Relaxed structures from a DFT study of Si at the coincidence interface of W(001) with TiN(001)

They can include metastable forms and reference structures, such as a clean host or a free molecule. Learned potentials proposed many of the starting structures, and made any amorphous part.

A periodic cell (N36SiTi36W70), relaxed in r2SCAN with the first 26 atoms held:
143
Lattice="6.3378 6.3378 0 -6.3378 6.3378 0 -0.3245 -0.1591 23.2528" pbc="T T T"
N -2.118 2.062 18.87
N -2.119 6.201 18.91
Ti 0.068 2.067 19.05
Ti -2.116 4.141 18.964
Ti 2.026 4.206 18.97
Ti -4.272 6.193 19.004
Ti 0.036 6.19 19.003
Ti 2.041 8.398 19.037
Ti 0.068 10.536 18.996
N -4.201 4.13 19.093
N -0.037 4.132 19.072
Ti 4.22 6.175 19.131
N -6.37 6.317 19.1
N 2.133 6.314 19.102
N -4.193 8.297 19.132
N -0.04 8.288 19.119
Ti -2.117 8.389 19.137
N -2.12 10.441 19.359
W -0.519 0.673 21.23
W -3.765 3.986 21.232
W -0.496 3.985 21.228
W 2.596 7.008 21.234
W -3.68 7.329 21.275
W -0.574 7.338 21.261
W 2.849 3.907 21.353
W -0.785 10.265 21.368
W -0.204 0.96 1.126
W -3.367 4.121 1.116
W -0.219 4.12 1.121
W -3.385 7.272 1.139
W -0.199 7.274 1.133
W 2.955 7.3 1.133
W 2.947 4.124 1.151
W -0.195 10.462 1.155
W -1.787 2.533 2.681
W 1.376 2.527 2.701
W -4.953 5.697 2.705
W -1.788 5.693 2.687
W 1.379 5.699 2.7
W 4.552 5.705 2.717
W -1.787 8.863 2.737
W 1.388 8.867 2.701
W -0.196 0.938 4.281
W -3.364 4.106 4.279
W -0.195 4.109 4.293
W 2.975 4.107 4.288
W -3.366 7.273 4.296
W -0.194 7.277 4.284
W 2.974 7.277 4.304
W -0.195 10.445 4.296
W -1.773 2.515 5.851
W 1.399 2.516 5.864
W -4.944 5.683 5.88
W -1.773 5.688 5.859
W 1.399 5.688 5.862
W 4.561 5.685 5.878
W -1.774 8.854 5.896
W 1.396 8.85 5.872
W -0.178 0.924 7.429
W -3.352 4.098 7.43
W 2.989 4.093 7.433
W -0.183 7.268 7.435
W -0.185 10.427 7.442
W -0.175 4.101 7.451
W -3.355 7.261 7.464
W 2.985 7.262 7.484
W -1.732 2.529 9.004
W 1.396 2.517 9.038
W -1.749 5.664 9.026
W -4.946 5.655 9.072
W 1.388 5.653 9.05
W 4.599 5.654 9.053
W -1.775 8.826 9.094
W 1.394 8.861 9.06
Si 3.03 7.278 10.313
W -0.183 1.148 10.531
W -3.085 4.072 10.531
W 2.857 4.064 10.534
W -0.198 7.099 10.538
W -0.171 10.415 10.542
W -3.424 7.145 10.566
N -0.076 1.974 12.525
N -2.213 4.115 12.513
Ti -0.037 4.14 12.527
N -0.027 6.32 12.545
Ti -2.213 1.983 12.618
N 2.132 4.163 12.569
Ti 2.119 6.304 12.633
Ti -2.104 6.206 12.662
N -4.198 6.329 12.669
Ti -4.315 8.427 12.678
N -0.04 10.484 12.711
Ti -4.332 4.13 12.817
Ti -6.368 6.194 12.811
Ti -0.022 8.437 12.835
Ti -2.092 10.493 12.821
N 4.219 6.219 12.861
N -2.118 8.404 12.851
N 2.035 8.399 12.858
Ti -0.033 2.029 14.701
Ti -2.14 4.138 14.7
N -0.026 4.141 14.657
Ti -0.02 6.251 14.732
N -2.126 2.043 14.756
N -4.245 4.151 14.837
Ti 2.087 4.154 14.766
N -2.126 6.238 14.778
N 2.078 6.246 14.798
N -6.359 6.266 14.849
Ti -4.205 6.299 14.786
Ti 4.173 6.285 14.831
Ti -2.183 8.329 14.803
Ti 2.121 8.339 14.838
N -4.266 8.383 14.814
N -0.03 8.365 14.873
N -2.141 10.482 14.882
Ti -0.034 10.487 14.884
N -0.002 2.036 16.903
Ti -4.218 4.132 16.917
N -2.119 4.137 16.87
Ti -0.027 4.123 16.865
N 2.093 4.138 16.907
N -0.011 6.244 16.893
N -4.238 6.259 16.915
Ti -2.119 6.294 16.949
Ti -2.109 1.996 16.969
N 4.212 6.236 16.977
Ti -6.375 6.293 16.958
Ti 2.119 6.272 16.974
Ti -0.059 8.346 16.984
Ti -4.213 8.366 16.985
N -2.129 8.38 16.986
N 2.088 8.363 16.951
Ti -2.135 10.464 17.02
N -0.019 10.478 16.963
W -2.123 2.377 22.721
W 1.035 5.543 22.749
W -2.121 5.556 22.724
W 1.027 2.386 22.765
W -5.282 5.544 22.752
W 4.21 5.583 22.839
W 1.063 8.726 22.764
W -2.124 8.697 22.903

A periodic cell (N36SiTi36W70), relaxed in r2SCAN with the first 26 atoms held:
143
Lattice="6.3378 6.3378 0 -6.3378 6.3378 0 -0.3245 -0.1591 23.2528" pbc="T T T"
N -2.118 2.062 18.87
N -2.119 6.201 18.91
Ti 0.068 2.067 19.05
Ti -2.116 4.141 18.964
Ti 2.026 4.206 18.97
Ti -4.272 6.193 19.004
Ti 0.036 6.19 19.003
Ti 2.041 8.398 19.037
Ti 0.068 10.536 18.996
N -4.201 4.13 19.093
N -0.037 4.132 19.072
Ti 4.22 6.175 19.131
N -6.37 6.317 19.1
N 2.133 6.314 19.102
N -4.193 8.297 19.132
N -0.04 8.288 19.119
Ti -2.117 8.389 19.137
N -2.12 10.441 19.359
W -0.519 0.673 21.23
W -3.765 3.986 21.232
W -0.496 3.985 21.228
W 2.596 7.008 21.234
W -3.68 7.329 21.275
W -0.574 7.338 21.261
W 2.849 3.907 21.353
W -0.785 10.265 21.368
W -0.181 0.939 1.136
W -3.344 4.098 1.123
W -0.197 4.099 1.123
W -3.363 7.25 1.143
W -0.176 7.254 1.138
W 2.977 7.28 1.138
W 2.969 4.103 1.161
W -0.17 10.439 1.158
W -1.753 2.502 2.69
W 1.41 2.498 2.717
W -4.919 5.667 2.712
W -1.755 5.662 2.697
W 1.413 5.669 2.709
W 4.585 5.674 2.732
W -1.754 8.832 2.743
W 1.421 8.836 2.713
W -0.15 0.897 4.293
W -3.321 4.066 4.292
W -0.153 4.069 4.286
W 3.019 4.066 4.299
W -3.323 7.234 4.294
W -0.151 7.236 4.296
W 3.02 7.235 4.306
W -0.151 10.403 4.303
W -1.721 2.465 5.866
W 1.458 2.462 5.891
W -4.89 5.622 5.89
W -1.719 5.636 5.873
W 1.453 5.642 5.877
W 4.624 5.633 5.898
W -1.709 8.802 5.905
W 1.453 8.798 5.899
W -3.295 4.025 7.449
W -0.144 4.073 7.425
W 3.059 4.052 7.448
W -3.271 7.173 7.447
W -0.119 10.362 7.45
W -0.124 0.863 7.452
W -0.111 7.211 7.453
W 3.059 7.193 7.486
Si 1.507 2.464 8.772
W -1.646 2.463 9.022
W -4.877 5.609 9.069
W -1.678 5.591 9.066
W 1.467 5.574 9.075
W 4.694 5.574 9.119
W -1.745 8.751 9.092
W 1.501 8.751 9.092
W 0.109 1.359 10.542
W -3.414 7.138 10.541
W -0.087 7.056 10.547
W -0.078 10.307 10.528
W 2.757 3.842 10.555
W -3.057 3.964 10.561
W 3.26 7.096 10.595
Ti -0.049 4.165 12.538
N -0.037 2.034 12.565
N 2.085 4.142 12.603
N -2.23 4.158 12.553
N -0.067 6.345 12.576
Ti -2.125 2.11 12.669
Ti -2.119 6.224 12.66
Ti 1.98 6.225 12.69
Ti -6.442 6.252 12.715
N -4.234 6.346 12.68
N 4.089 6.352 12.664
N -0.074 10.523 12.67
Ti -2.14 10.563 12.705
Ti -4.369 4.225 12.789
Ti -4.29 8.426 12.759
N -2.14 8.425 12.848
N 2.017 8.425 12.825
Ti -0.071 8.47 12.823
Ti -0.045 2.05 14.723
Ti -2.159 4.165 14.728
N -0.042 4.163 14.689
N -2.146 2.061 14.775
N -4.268 4.175 14.83
Ti 2.081 4.167 14.778
N -6.389 6.297 14.807
Ti -4.237 6.308 14.79
N -2.153 6.271 14.791
Ti -0.05 6.272 14.757
N 2.062 6.272 14.814
Ti 4.147 6.308 14.76
N -4.275 8.398 14.841
Ti -2.188 8.377 14.809
Ti 2.109 8.371 14.788
N -2.167 10.516 14.843
Ti -0.069 10.523 14.846
N -0.047 8.392 14.868
N -0.014 2.043 16.904
Ti -4.237 4.141 16.915
N -2.132 4.15 16.873
Ti -0.035 4.135 16.889
N 2.087 4.151 16.908
Ti -6.396 6.299 16.945
N -4.252 6.268 16.916
N -0.022 6.26 16.898
N 4.2 6.251 16.942
N 2.076 8.375 16.941
N -0.034 10.494 16.946
Ti -2.123 2.002 16.959
Ti -2.128 6.308 16.953
Ti 2.114 6.287 16.963
Ti -4.222 8.374 16.979
N -2.136 8.395 16.986
Ti -0.062 8.365 16.977
Ti -2.144 10.486 17.022
W -2.111 2.365 22.726
W -2.109 5.546 22.73
W 1.039 2.375 22.773
W -5.27 5.534 22.755
W 1.048 5.531 22.753
W 4.221 5.572 22.847
W 1.075 8.714 22.768
W -2.113 8.686 22.905

A slab (N36SiTi36W70), relaxed in r2SCAN with the first 26 atoms held:
143
Lattice="6.3378 6.3378 0 -6.3378 6.3378 0 0 0 34.14" pbc="T T F"
N 4.22 8.4 12.74
Ti -2.116 4.141 12.835
Ti 2.026 4.206 12.84
N -2.119 6.201 12.781
Ti 0.068 2.067 12.921
N -0.037 4.132 12.942
Ti -4.272 6.193 12.874
Ti 0.036 6.19 12.873
Ti 2.041 8.398 12.907
Ti 0.068 10.536 12.866
Ti 4.22 6.175 13.001
N 2.133 6.314 12.973
N 6.306 6.317 12.971
N -4.193 8.297 13.003
N -0.04 8.288 12.989
Ti -2.117 8.389 13.007
N 2.137 10.468 12.963
N -2.12 10.441 13.229
W -0.519 0.673 15.1
W -3.765 3.986 15.102
W -0.496 3.985 15.098
W 2.596 7.008 15.104
W -3.68 7.329 15.145
W -0.574 7.338 15.132
W 2.849 3.907 15.223
W -0.785 10.265 15.238
N -0.006 2.019 6.5
N -2.118 4.13 6.495
N 2.115 4.129 6.528
N -4.228 6.247 6.506
N -0.008 6.248 6.504
N 4.22 6.244 6.501
N -2.118 8.356 6.508
N 2.109 8.357 6.502
N -0.012 10.467 6.529
Ti 4.22 8.356 6.644
Ti -0.005 4.13 6.667
Ti -2.119 6.245 6.653
Ti 2.112 6.244 6.678
Ti -4.227 8.356 6.68
Ti -0.009 8.356 6.681
Ti -2.117 10.47 6.691
Ti 2.108 10.469 6.669
Ti -0.009 12.583 6.679
N -2.118 6.246 8.645
N 4.22 8.355 8.639
Ti 0.002 2.018 8.665
Ti -2.118 4.134 8.656
N -0.006 4.129 8.655
Ti 2.105 4.136 8.713
Ti -4.238 6.241 8.677
Ti 0.003 6.241 8.675
N 2.113 6.247 8.68
Ti 4.221 6.242 8.66
N -4.227 8.359 8.685
Ti -2.118 8.358 8.667
N -0.009 8.359 8.685
Ti 2.101 8.357 8.668
N -2.117 10.47 8.699
Ti -0.002 10.474 8.714
N 2.108 10.468 8.659
N -0.01 12.584 8.683
Ti -0.018 4.121 10.746
N 0.007 2.024 10.804
N -2.119 4.133 10.767
N 2.114 4.133 10.808
N -4.233 6.245 10.793
N -0.003 6.246 10.791
N 4.22 6.23 10.835
Ti -2.118 6.288 10.802
Ti 2.136 6.277 10.795
Ti -4.198 8.348 10.82
Ti -0.041 8.347 10.816
Ti 4.224 8.325 10.817
N -2.118 8.374 10.848
N 2.097 8.361 10.803
Ti -2.115 10.46 10.844
N -0.012 10.47 10.82
Ti 2.116 10.46 10.755
Ti -0.033 12.614 10.8
W -2.131 2.387 16.593
W 1.019 2.396 16.636
W -5.287 5.553 16.623
W -2.128 5.565 16.599
W 1.024 5.553 16.618
W 1.054 8.735 16.637
W 4.203 5.592 16.71
W -2.13 8.705 16.777
W -3.707 3.976 18.246
W -0.558 3.975 18.245
W -0.542 0.816 18.255
W 2.606 3.981 18.278
W -3.726 7.129 18.265
W -0.537 7.13 18.264
W 2.617 7.155 18.258
W -0.534 10.319 18.282
W -2.131 2.394 19.81
W 1.03 2.39 19.829
W -5.299 5.559 19.827
W -2.133 5.554 19.816
W 1.035 5.561 19.828
W 4.207 5.568 19.843
W 1.044 8.728 19.831
W -2.13 8.726 19.863
W -0.547 0.81 21.41
W -3.716 3.975 21.411
W -0.549 3.98 21.42
W 2.622 3.975 21.419
W -3.717 7.143 21.421
W -0.546 7.14 21.429
W 2.622 7.146 21.421
W -0.547 10.312 21.42
W -2.13 2.399 22.991
W 1.035 2.399 22.996
W -5.299 5.558 22.993
W -2.128 5.558 22.997
W 1.035 5.558 23.001
W 4.204 5.558 23
W -2.131 8.722 23.019
W 1.036 8.719 23.008
W 2.61 3.973 24.548
W -0.548 0.818 24.566
W -3.706 3.972 24.551
W -0.549 4 24.612
W -0.551 7.121 24.597
W 2.616 7.148 24.589
W -3.706 7.154 24.582
W -0.547 10.303 24.567
W 4.195 5.545 26.148
W -5.284 5.568 26.132
W -2.114 2.41 26.158
W 1.033 2.411 26.17
W -2.187 5.528 26.192
W 1.086 5.524 26.198
W -2.153 8.735 26.202
W 1.044 8.726 26.186
Si -0.553 7.1 27.384
W -0.579 0.596 27.645
W -3.833 3.88 27.588
W 2.7 3.922 27.575
W -3.948 7.237 27.622
W 2.873 7.267 27.631
W -0.476 10.568 27.626

A slab (N36SiTi36W71), relaxed in r2SCAN with the first 26 atoms held:
144
Lattice="6.3378 6.3378 0 -6.3378 6.3378 0 0 0 34.14" pbc="T T F"
N 4.22 8.4 12.74
Ti -2.116 4.141 12.835
Ti 2.026 4.206 12.84
N -2.119 6.201 12.781
Ti 0.068 2.067 12.921
N -0.037 4.132 12.942
Ti -4.272 6.193 12.874
Ti 0.036 6.19 12.873
Ti 2.041 8.398 12.907
Ti 0.068 10.536 12.866
Ti 4.22 6.175 13.001
N 2.133 6.314 12.973
N 6.306 6.317 12.971
N -4.193 8.297 13.003
N -0.04 8.288 12.989
Ti -2.117 8.389 13.007
N 2.137 10.468 12.963
N -2.12 10.441 13.229
W -0.519 0.673 15.1
W -3.765 3.986 15.102
W -0.496 3.985 15.098
W 2.596 7.008 15.104
W -3.68 7.329 15.145
W -0.574 7.338 15.132
W 2.849 3.907 15.223
W -0.785 10.265 15.238
N -0.007 2.021 6.5
N -2.119 4.132 6.495
N 2.115 4.13 6.528
N -4.228 6.249 6.506
N 4.22 6.246 6.5
N -0.009 6.25 6.504
N -2.118 8.358 6.508
N 2.108 8.359 6.502
N -0.013 10.469 6.529
Ti 4.22 8.359 6.644
Ti -0.006 4.132 6.667
Ti -2.119 6.246 6.652
Ti 2.111 6.246 6.678
Ti -4.227 8.358 6.68
Ti -0.009 8.358 6.681
Ti -2.117 10.472 6.69
Ti 2.107 10.471 6.669
Ti -0.009 12.585 6.679
N -2.119 6.248 8.644
N 4.22 8.357 8.639
Ti 0.002 2.019 8.665
Ti -2.119 4.135 8.656
N -0.006 4.131 8.655
Ti 2.104 4.138 8.713
Ti -4.239 6.243 8.677
Ti 0.003 6.242 8.675
N 2.113 6.249 8.68
Ti 4.221 6.244 8.659
N -4.227 8.361 8.685
Ti -2.118 8.36 8.667
N -0.009 8.361 8.684
Ti 2.1 8.359 8.668
N -2.118 10.471 8.699
Ti -0.003 10.475 8.714
N 2.107 10.47 8.659
N -0.01 12.586 8.683
Ti -0.019 4.122 10.746
N 0.006 2.024 10.804
N -2.119 4.133 10.767
N 2.114 4.133 10.808
N -4.233 6.246 10.794
N -0.003 6.246 10.791
N 4.22 6.231 10.835
Ti -2.118 6.289 10.802
Ti 2.136 6.278 10.796
Ti -4.198 8.349 10.82
Ti -0.041 8.347 10.816
Ti 4.224 8.325 10.817
N -2.118 8.374 10.847
N 2.097 8.362 10.803
Ti -2.116 10.461 10.845
N -0.012 10.471 10.819
Ti 2.116 10.461 10.755
Ti -0.034 12.615 10.8
W -2.131 2.385 16.594
W 1.018 2.394 16.636
W -5.288 5.552 16.624
W -2.13 5.563 16.599
W 1.023 5.551 16.619
W 1.055 8.734 16.638
W 4.202 5.59 16.712
W -2.131 8.704 16.777
W -3.707 3.975 18.246
W -0.559 3.974 18.247
W -0.544 0.814 18.256
W 2.606 3.979 18.278
W -3.726 7.127 18.268
W -0.538 7.128 18.262
W 2.615 7.153 18.26
W -0.535 10.316 18.283
W -2.134 2.393 19.811
W 1.029 2.386 19.831
W -5.3 5.557 19.831
W -2.135 5.551 19.819
W 1.034 5.559 19.831
W 4.206 5.565 19.848
W 1.042 8.727 19.832
W -2.133 8.724 19.862
W -0.55 0.804 21.414
W -3.718 3.971 21.413
W -0.549 3.973 21.422
W 2.62 3.971 21.42
W -3.719 7.14 21.425
W -0.549 7.14 21.414
W 2.619 7.143 21.426
W -0.55 10.309 21.42
W -2.13 2.39 22.988
W 1.032 2.39 23
W -5.304 5.554 23.004
W -2.13 5.553 22.997
W 1.031 5.553 23.007
W 4.197 5.557 23.011
W -2.138 8.721 23.01
W 1.036 8.718 23.006
W -0.555 0.816 24.568
W -3.706 3.966 24.568
W -0.532 3.989 24.607
W 2.599 3.971 24.562
W -3.711 7.146 24.591
W -0.549 7.12 24.561
W 2.617 7.139 24.605
W -0.56 10.299 24.555
W -2.106 2.415 26.141
W -5.304 5.555 26.148
W 1.034 2.387 26.187
W 4.181 5.544 26.195
W -2.132 5.557 26.187
W 1.035 5.557 26.23
W -2.13 8.728 26.172
W 1.024 8.703 26.193
W -0.641 0.719 27.642
W -3.801 3.88 27.641
W 2.64 3.888 27.58
W -0.627 7.16 27.58
W -0.504 10.352 27.611
W -3.71 7.152 27.651
W 2.825 7.349 27.658
Si -5.278 5.58 28.838

A slab (N36SiTi36W70), relaxed in r2SCAN with the first 26 atoms held:
143
Lattice="6.3378 6.3378 0 -6.3378 6.3378 0 0 0 34.14" pbc="T T F"
N 4.22 8.4 12.74
Ti -2.116 4.141 12.835
Ti 2.026 4.206 12.84
N -2.119 6.201 12.781
Ti 0.068 2.067 12.921
N -0.037 4.132 12.942
Ti -4.272 6.193 12.874
Ti 0.036 6.19 12.873
Ti 2.041 8.398 12.907
Ti 0.068 10.536 12.866
Ti 4.22 6.175 13.001
N 2.133 6.314 12.973
N 6.306 6.317 12.971
N -4.193 8.297 13.003
N -0.04 8.288 12.989
Ti -2.117 8.389 13.007
N 2.137 10.468 12.963
N -2.12 10.441 13.229
W -0.519 0.673 15.1
W -3.765 3.986 15.102
W -0.496 3.985 15.098
W 2.596 7.008 15.104
W -3.68 7.329 15.145
W -0.574 7.338 15.132
W 2.849 3.907 15.223
W -0.785 10.265 15.238
N -0.006 2.019 6.499
N -2.118 4.13 6.495
N 2.115 4.129 6.528
N -4.227 6.247 6.505
N -0.008 6.248 6.504
N 4.22 6.244 6.5
N -2.117 8.357 6.507
N 2.108 8.357 6.501
N -0.012 10.467 6.529
Ti 4.22 8.357 6.644
Ti -0.005 4.131 6.667
Ti -2.119 6.246 6.652
Ti 2.112 6.245 6.678
Ti -4.228 8.356 6.68
Ti -0.008 8.357 6.68
Ti -2.118 10.469 6.69
Ti 2.109 10.47 6.669
Ti -0.009 12.583 6.679
N -2.118 6.246 8.645
N 4.221 8.356 8.639
Ti 0.002 2.017 8.665
Ti -2.119 4.134 8.656
N -0.005 4.13 8.654
Ti 2.105 4.137 8.713
Ti -4.238 6.241 8.677
Ti 0.003 6.242 8.675
N 2.113 6.247 8.68
Ti 4.22 6.242 8.66
N -4.227 8.36 8.685
Ti -2.118 8.359 8.667
N -0.009 8.36 8.684
Ti 2.101 8.357 8.668
N -2.117 10.47 8.699
Ti -0.002 10.474 8.713
N 2.108 10.468 8.659
N -0.01 12.584 8.683
Ti -0.018 4.121 10.746
N 0.006 2.024 10.804
N -2.119 4.133 10.767
N 2.114 4.133 10.808
N -4.233 6.246 10.793
N -0.003 6.246 10.791
N 4.22 6.23 10.835
Ti -2.118 6.289 10.802
Ti 2.136 6.277 10.795
Ti -4.198 8.348 10.819
Ti -0.041 8.347 10.816
Ti 4.224 8.325 10.817
N -2.118 8.374 10.847
N 2.097 8.361 10.803
Ti -2.116 10.46 10.844
N -0.012 10.47 10.819
Ti 2.116 10.46 10.755
Ti -0.034 12.614 10.8
W -2.132 2.388 16.594
W 1.019 2.396 16.636
W -5.287 5.554 16.624
W -2.13 5.564 16.599
W 1.023 5.554 16.619
W 1.055 8.737 16.639
W 4.202 5.592 16.711
W -2.131 8.706 16.777
W -3.707 3.978 18.248
W -0.558 3.978 18.246
W -0.545 0.818 18.257
W 2.606 3.982 18.279
W -3.726 7.13 18.268
W -0.538 7.131 18.262
W 2.615 7.156 18.256
W -0.534 10.321 18.282
W -2.132 2.397 19.811
W 1.031 2.393 19.829
W -5.299 5.563 19.831
W -2.133 5.557 19.818
W 1.035 5.563 19.83
W 4.206 5.57 19.844
W 1.043 8.732 19.833
W -2.132 8.73 19.861
W -0.547 0.812 21.416
W -3.715 3.979 21.424
W -0.552 3.978 21.421
W 2.619 3.978 21.419
W -3.718 7.145 21.427
W -0.547 7.146 21.414
W 2.62 7.15 21.416
W -0.547 10.318 21.42
W -2.13 2.399 22.994
W 1.031 2.396 22.995
W -5.295 5.561 23.007
W -2.13 5.56 23.002
W 1.026 5.56 23.003
W 4.203 5.566 23.001
W -2.133 8.73 23.008
W 1.042 8.733 23.009
W -0.542 7.132 24.548
W -0.548 0.82 24.56
W -3.698 3.968 24.594
W -0.562 3.984 24.616
W 2.608 3.978 24.571
W -3.718 7.141 24.594
W 2.604 7.159 24.568
W -0.545 10.32 24.567
W 4.179 5.585 26.147
W -2.103 2.349 26.175
W 1.024 2.42 26.157
W -5.296 5.553 26.18
W -2.098 5.598 26.202
W 1.032 5.582 26.207
W -2.107 8.716 26.158
W 1.017 8.706 26.201
Si -3.678 3.955 27.401
W -0.423 0.661 27.604
W 2.816 3.866 27.637
W 2.593 7.085 27.578
W -0.543 7.18 27.566
W -3.86 7.379 27.638
W -0.781 10.465 27.629

A slab (N36SiTi36W71), relaxed in r2SCAN with the first 26 atoms held:
144
Lattice="6.3378 6.3378 0 -6.3378 6.3378 0 0 0 34.14" pbc="T T F"
N 4.22 8.4 12.74
Ti -2.116 4.141 12.835
Ti 2.026 4.206 12.84
N -2.119 6.201 12.781
Ti 0.068 2.067 12.921
N -0.037 4.132 12.942
Ti -4.272 6.193 12.874
Ti 0.036 6.19 12.873
Ti 2.041 8.398 12.907
Ti 0.068 10.536 12.866
Ti 4.22 6.175 13.001
N 2.133 6.314 12.973
N 6.306 6.317 12.971
N -4.193 8.297 13.003
N -0.04 8.288 12.989
Ti -2.117 8.389 13.007
N 2.137 10.468 12.963
N -2.12 10.441 13.229
W -0.519 0.673 15.1
W -3.765 3.986 15.102
W -0.496 3.985 15.098
W 2.596 7.008 15.104
W -3.68 7.329 15.145
W -0.574 7.338 15.132
W 2.849 3.907 15.223
W -0.785 10.265 15.238
N -0.006 2.019 6.5
N -2.118 4.131 6.495
N 2.115 4.129 6.529
N -4.228 6.248 6.506
N -0.008 6.249 6.504
N 4.22 6.244 6.501
N -2.118 8.357 6.508
N 2.109 8.357 6.503
N -0.012 10.467 6.53
Ti 4.22 8.357 6.645
Ti -0.005 4.13 6.668
Ti -2.118 6.245 6.653
Ti 2.112 6.245 6.678
Ti -4.227 8.355 6.68
Ti -0.008 8.357 6.681
Ti -2.117 10.469 6.691
Ti 2.109 10.469 6.669
Ti -0.009 12.582 6.68
N -2.118 6.246 8.645
N 4.22 8.356 8.639
Ti 0.002 2.018 8.666
Ti -2.118 4.134 8.657
N -0.006 4.13 8.655
Ti 2.105 4.136 8.713
Ti -4.238 6.241 8.677
Ti 0.003 6.241 8.675
N 2.113 6.248 8.68
Ti 4.221 6.242 8.66
N -4.227 8.359 8.685
Ti -2.117 8.358 8.668
N -0.009 8.359 8.685
Ti 2.101 8.357 8.669
N -2.117 10.47 8.7
Ti -0.002 10.474 8.714
N 2.108 10.468 8.659
N -0.01 12.584 8.684
Ti -0.018 4.121 10.746
N 0.007 2.024 10.804
N -2.119 4.133 10.768
N 2.114 4.132 10.808
N -4.233 6.245 10.794
N -0.003 6.246 10.79
N 4.22 6.23 10.835
Ti -2.118 6.289 10.802
Ti 2.136 6.277 10.795
Ti -4.197 8.348 10.819
Ti -0.041 8.347 10.816
Ti 4.224 8.325 10.816
N -2.118 8.374 10.847
N 2.097 8.361 10.803
Ti -2.115 10.46 10.844
N -0.012 10.47 10.819
Ti 2.116 10.46 10.755
Ti -0.033 12.614 10.8
W -2.132 2.384 16.592
W 1.017 2.394 16.636
W -5.289 5.551 16.622
W -2.131 5.564 16.599
W 1.022 5.551 16.618
W 1.054 8.734 16.636
W 4.201 5.59 16.71
W -2.132 8.705 16.777
W -3.708 3.975 18.246
W -0.56 3.975 18.247
W -0.546 0.816 18.257
W 2.605 3.979 18.276
W -3.727 7.128 18.263
W -0.539 7.128 18.26
W 2.615 7.154 18.258
W -0.536 10.318 18.283
W -2.135 2.394 19.809
W 1.026 2.389 19.83
W -5.301 5.559 19.829
W -2.135 5.551 19.818
W 1.032 5.56 19.828
W 4.204 5.567 19.844
W 1.041 8.728 19.829
W -2.133 8.726 19.863
W -0.551 0.806 21.418
W -3.719 3.973 21.416
W -0.552 3.974 21.426
W 2.617 3.974 21.415
W -3.72 7.142 21.414
W -0.55 7.141 21.411
W 2.62 7.146 21.422
W -0.55 10.312 21.426
W -2.133 2.392 22.998
W 1.031 2.39 23.006
W -5.304 5.559 23.001
W -2.135 5.556 23.004
W 1.031 5.557 23.001
W 4.2 5.558 23.008
W -2.137 8.726 23.021
W 1.033 8.725 23.002
W 2.611 3.959 24.55
W -0.566 7.136 24.549
W -3.708 7.153 24.549
W -0.559 0.807 24.583
W -3.718 3.967 24.582
W -0.541 3.985 24.602
W 2.622 7.148 24.574
W -0.558 10.304 24.587
W -2.113 2.413 26.19
W 1.06 2.372 26.203
W 4.172 5.517 26.178
W -5.284 5.58 26.154
W -2.152 5.585 26.203
W 1.064 5.59 26.163
W 0.993 8.699 26.175
W -2.147 8.718 26.259
Si -0.506 4.02 27.492
W 2.554 3.981 27.578
W -3.733 7.127 27.583
W -0.545 7.087 27.577
W 2.788 7.318 27.642
W 5.627 6.907 27.666
W 2.382 10.155 27.666
W -0.362 10.497 27.672
